Relaxed structures from a DFT study of CH2C(CH)O adsorbed on Ru(10-11)

They can include metastable forms and reference structures, such as a clean host or a free molecule. Learned potentials proposed many of the starting structures, and made any amorphous part.

A slab (C3H3ORu56), relaxed in rev-vdW-DF2 with the first 28 atoms held:
63
Lattice="9.7555 0 0 -4.8777 9.4871 0 0 0 22.5" pbc="T T F"
Ru 3.493 0 6
Ru 8.371 1.355 6
Ru 3.493 2.711 6
Ru -1.385 4.066 6
Ru 3.493 5.421 6
Ru -1.385 6.777 6
Ru 3.493 8.132 6
Ru 0.866 0 6.343
Ru 5.743 1.355 6.343
Ru 0.866 2.711 6.343
Ru 5.744 4.066 6.343
Ru 0.866 5.421 6.343
Ru 5.744 6.777 6.343
Ru 0.866 8.132 6.343
Ru 7.241 0 8.058
Ru 2.363 1.355 8.058
Ru 7.241 2.711 8.058
Ru 2.363 4.066 8.058
Ru -2.515 5.421 8.058
Ru 2.363 6.777 8.058
Ru -2.515 8.132 8.058
Ru 4.614 0 8.401
Ru -0.264 1.355 8.401
Ru 4.614 2.711 8.401
Ru -0.264 4.066 8.401
Ru 4.614 5.421 8.401
Ru -0.264 6.777 8.401
Ru 4.614 8.132 8.401
Ru 1.231 2.713 10.144
Ru 6.082 4.08 10.11
Ru 6.117 6.773 10.146
Ru 1.236 8.143 10.145
Ru 1.219 0.001 10.153
Ru 6.091 1.366 10.154
Ru 1.246 5.441 10.164
Ru 8.342 0 10.486
Ru 3.466 1.369 10.495
Ru 8.34 2.724 10.487
Ru 3.474 4.076 10.497
Ru -1.412 5.412 10.473
Ru 3.484 6.795 10.471
Ru -1.405 8.143 10.476
Ru 5.009 0.021 12.14
Ru 0.126 1.333 12.135
Ru 5.048 2.739 12.141
Ru 0.138 4.066 12.112
Ru 5.037 5.42 12.134
Ru 0.135 6.817 12.111
Ru 5.051 8.114 12.145
Ru 2.34 0.01 12.425
Ru 7.223 1.335 12.424
Ru 2.369 2.665 12.426
Ru 2.369 8.161 12.423
Ru 2.331 5.426 12.544
Ru -2.508 6.795 12.535
Ru 7.237 4.019 12.594
O -0.802 6.399 13.904
C 0.931 4.674 13.953
C -0.458 5.094 14.131
C -1.553 4.238 14.545
H 1.287 3.921 14.679
H -1.259 3.265 14.95
H -2.343 4.743 15.12

A slab (C3H3ORu56), relaxed in rev-vdW-DF2 with the first 28 atoms held:
63
Lattice="9.7555 0 0 -4.8777 9.4871 0 0 0 22.5" pbc="T T F"
Ru 3.493 0 6
Ru 8.371 1.355 6
Ru 3.493 2.711 6
Ru -1.385 4.066 6
Ru 3.493 5.421 6
Ru -1.385 6.777 6
Ru 3.493 8.132 6
Ru 0.866 0 6.343
Ru 5.743 1.355 6.343
Ru 0.866 2.711 6.343
Ru 5.744 4.066 6.343
Ru 0.866 5.421 6.343
Ru 5.744 6.777 6.343
Ru 0.866 8.132 6.343
Ru 7.241 0 8.058
Ru 2.363 1.355 8.058
Ru 7.241 2.711 8.058
Ru 2.363 4.066 8.058
Ru -2.515 5.421 8.058
Ru 2.363 6.777 8.058
Ru -2.515 8.132 8.058
Ru 4.614 0 8.401
Ru -0.264 1.355 8.401
Ru 4.614 2.711 8.401
Ru -0.264 4.066 8.401
Ru 4.614 5.421 8.401
Ru -0.264 6.777 8.401
Ru 4.614 8.132 8.401
Ru 1.236 0.009 10.145
Ru 6.096 1.35 10.143
Ru 1.237 2.726 10.14
Ru 6.089 4.066 10.149
Ru 6.105 6.775 10.147
Ru 1.208 5.434 10.153
Ru 1.228 8.148 10.152
Ru 8.369 0.004 10.477
Ru 3.458 1.357 10.491
Ru 8.353 2.701 10.49
Ru 3.464 4.069 10.496
Ru -1.41 5.432 10.485
Ru 3.478 6.79 10.49
Ru -1.407 8.134 10.486
Ru 4.989 0.001 12.124
Ru 5.027 2.696 12.139
Ru 0.128 4.101 12.132
Ru 5.002 5.402 12.139
Ru 0.157 6.805 12.138
Ru 5.029 8.113 12.116
Ru 0.138 1.434 12.177
Ru 2.374 2.771 12.439
Ru 7.213 4.061 12.419
Ru 2.343 5.432 12.425
Ru -2.496 6.71 12.421
Ru 7.22 1.402 12.503
Ru 2.397 8.098 12.524
Ru -2.521 9.447 12.485
C 8.076 0.011 13.838
C 9.523 0.298 14.038
O -4.173 8.77 13.999
C 0.265 1.599 14.374
H 7.452 0.017 14.757
H 1.271 1.637 14.808
H -0.438 2.341 14.755

A slab (C3H3ORu56), relaxed in rev-vdW-DF2 with the first 28 atoms held:
63
Lattice="9.7555 0 0 -4.8777 9.4871 0 0 0 22.5" pbc="T T F"
Ru 3.493 0 6
Ru 8.371 1.355 6
Ru 3.493 2.711 6
Ru -1.385 4.066 6
Ru 3.493 5.421 6
Ru -1.385 6.777 6
Ru 3.493 8.132 6
Ru 0.866 0 6.343
Ru 5.743 1.355 6.343
Ru 0.866 2.711 6.343
Ru 5.744 4.066 6.343
Ru 0.866 5.421 6.343
Ru 5.744 6.777 6.343
Ru 0.866 8.132 6.343
Ru 7.241 0 8.058
Ru 2.363 1.355 8.058
Ru 7.241 2.711 8.058
Ru 2.363 4.066 8.058
Ru -2.515 5.421 8.058
Ru 2.363 6.777 8.058
Ru -2.515 8.132 8.058
Ru 4.614 0 8.401
Ru -0.264 1.355 8.401
Ru 4.614 2.711 8.401
Ru -0.264 4.066 8.401
Ru 4.614 5.421 8.401
Ru -0.264 6.777 8.401
Ru 4.614 8.132 8.401
Ru 6.11 1.348 10.144
Ru 1.227 2.721 10.149
Ru 6.109 6.786 10.144
Ru 1.205 8.149 10.113
Ru 1.24 0.013 10.176
Ru 6.091 4.065 10.154
Ru 1.214 5.438 10.153
Ru 8.346 -0.001 10.47
Ru 3.467 1.358 10.49
Ru 8.345 2.725 10.474
Ru 3.461 4.066 10.484
Ru -1.415 5.432 10.487
Ru 3.468 6.785 10.48
Ru -1.406 8.14 10.485
Ru 0.116 1.4 12.101
Ru 5.046 2.693 12.146
Ru 0.123 4.092 12.133
Ru 5.003 5.402 12.131
Ru 0.157 6.811 12.145
Ru 4.976 8.105 12.138
Ru 0.166 9.475 12.155
Ru 2.369 2.761 12.419
Ru 7.215 4.089 12.422
Ru 2.335 5.409 12.419
Ru -2.515 6.743 12.423
Ru 7.229 1.369 12.541
Ru 2.36 0.005 12.552
Ru 2.354 8.107 12.584
O 8.938 1.168 13.936
C 3.918 8.236 13.946
C 4.678 9.449 14.115
C 1.222 0.02 14.487
H 4.098 7.425 14.664
H 1.509 0.945 15.005
H -3.292 8.601 14.989

A slab (C3H3ORu56), relaxed in rev-vdW-DF2 with the first 28 atoms held:
63
Lattice="9.7555 0 0 -4.8777 9.4871 0 0 0 22.5" pbc="T T F"
Ru 3.493 0 6
Ru 8.371 1.355 6
Ru 3.493 2.711 6
Ru -1.385 4.066 6
Ru 3.493 5.421 6
Ru -1.385 6.777 6
Ru 3.493 8.132 6
Ru 0.866 0 6.343
Ru 5.743 1.355 6.343
Ru 0.866 2.711 6.343
Ru 5.744 4.066 6.343
Ru 0.866 5.421 6.343
Ru 5.744 6.777 6.343
Ru 0.866 8.132 6.343
Ru 7.241 0 8.058
Ru 2.363 1.355 8.058
Ru 7.241 2.711 8.058
Ru 2.363 4.066 8.058
Ru -2.515 5.421 8.058
Ru 2.363 6.777 8.058
Ru -2.515 8.132 8.058
Ru 4.614 0 8.401
Ru -0.264 1.355 8.401
Ru 4.614 2.711 8.401
Ru -0.264 4.066 8.401
Ru 4.614 5.421 8.401
Ru -0.264 6.777 8.401
Ru 4.614 8.132 8.401
Ru 6.096 1.369 10.147
Ru 6.076 4.084 10.082
Ru 6.125 6.769 10.145
Ru 1.223 8.143 10.144
Ru 1.215 2.728 10.155
Ru 1.228 5.429 10.162
Ru -3.665 9.484 10.156
Ru 8.34 0.004 10.486
Ru 3.463 1.365 10.481
Ru -1.404 2.729 10.51
Ru 3.458 4.08 10.482
Ru -1.405 5.398 10.501
Ru 3.473 6.796 10.475
Ru -1.406 8.138 10.48
Ru 5.006 0.015 12.13
Ru 0.132 1.326 12.137
Ru 5.017 2.727 12.133
Ru 5.045 5.425 12.138
Ru 0.126 6.824 12.115
Ru 5.058 8.117 12.143
Ru 0.146 4.057 12.326
Ru 2.346 0.017 12.425
Ru 7.206 1.329 12.417
Ru 2.385 2.667 12.424
Ru 2.371 8.163 12.412
Ru 7.146 4.025 12.524
Ru 2.416 5.439 12.474
Ru -2.514 6.792 12.552
O -0.824 6.432 13.943
C -1.267 4.021 14.004
C -0.391 5.151 14.136
C 1.029 4.87 14.306
H 1.683 5.758 14.512
H -1.14 3.18 14.698
H 1.285 4.004 14.925

A slab (C3H3ORu56), relaxed in rev-vdW-DF2 with the first 28 atoms held:
63
Lattice="9.7555 0 0 -4.8777 9.4871 0 0 0 22.5" pbc="T T F"
Ru 3.493 0 6
Ru 8.371 1.355 6
Ru 3.493 2.711 6
Ru -1.385 4.066 6
Ru 3.493 5.421 6
Ru -1.385 6.777 6
Ru 3.493 8.132 6
Ru 0.866 0 6.343
Ru 5.743 1.355 6.343
Ru 0.866 2.711 6.343
Ru 5.744 4.066 6.343
Ru 0.866 5.421 6.343
Ru 5.744 6.777 6.343
Ru 0.866 8.132 6.343
Ru 7.241 0 8.058
Ru 2.363 1.355 8.058
Ru 7.241 2.711 8.058
Ru 2.363 4.066 8.058
Ru -2.515 5.421 8.058
Ru 2.363 6.777 8.058
Ru -2.515 8.132 8.058
Ru 4.614 0 8.401
Ru -0.264 1.355 8.401
Ru 4.614 2.711 8.401
Ru -0.264 4.066 8.401
Ru 4.614 5.421 8.401
Ru -0.264 6.777 8.401
Ru 4.614 8.132 8.401
Ru 6.101 1.365 10.14
Ru 1.22 5.427 10.129
Ru 1.239 8.152 10.12
Ru 1.203 0.005 10.155
Ru 1.218 2.725 10.158
Ru 6.099 4.072 10.151
Ru 6.125 6.774 10.175
Ru 8.36 0.003 10.488
Ru 3.469 1.357 10.479
Ru -1.405 2.731 10.504
Ru 3.449 4.082 10.487
Ru -1.398 5.409 10.497
Ru 3.478 6.784 10.484
Ru -1.412 8.132 10.478
Ru 5.009 0 12.123
Ru 0.148 1.34 12.141
Ru 5.019 2.707 12.13
Ru 4.978 5.429 12.136
Ru 0.142 6.846 12.12
Ru 5.032 8.119 12.144
Ru 0.131 3.989 12.345
Ru 7.207 1.353 12.414
Ru 2.399 2.661 12.436
Ru 2.386 5.42 12.45
Ru 2.379 8.188 12.415
Ru -2.528 9.476 12.423
Ru 7.165 4.012 12.475
Ru -2.496 6.809 12.522
C 0.489 5.745 13.752
O -1.912 5.285 14.013
C -0.606 4.887 14.158
H 1.379 5.759 14.443
C -0.28 3.539 14.515
H -1.088 2.85 14.772
H 0.669 3.366 15.028
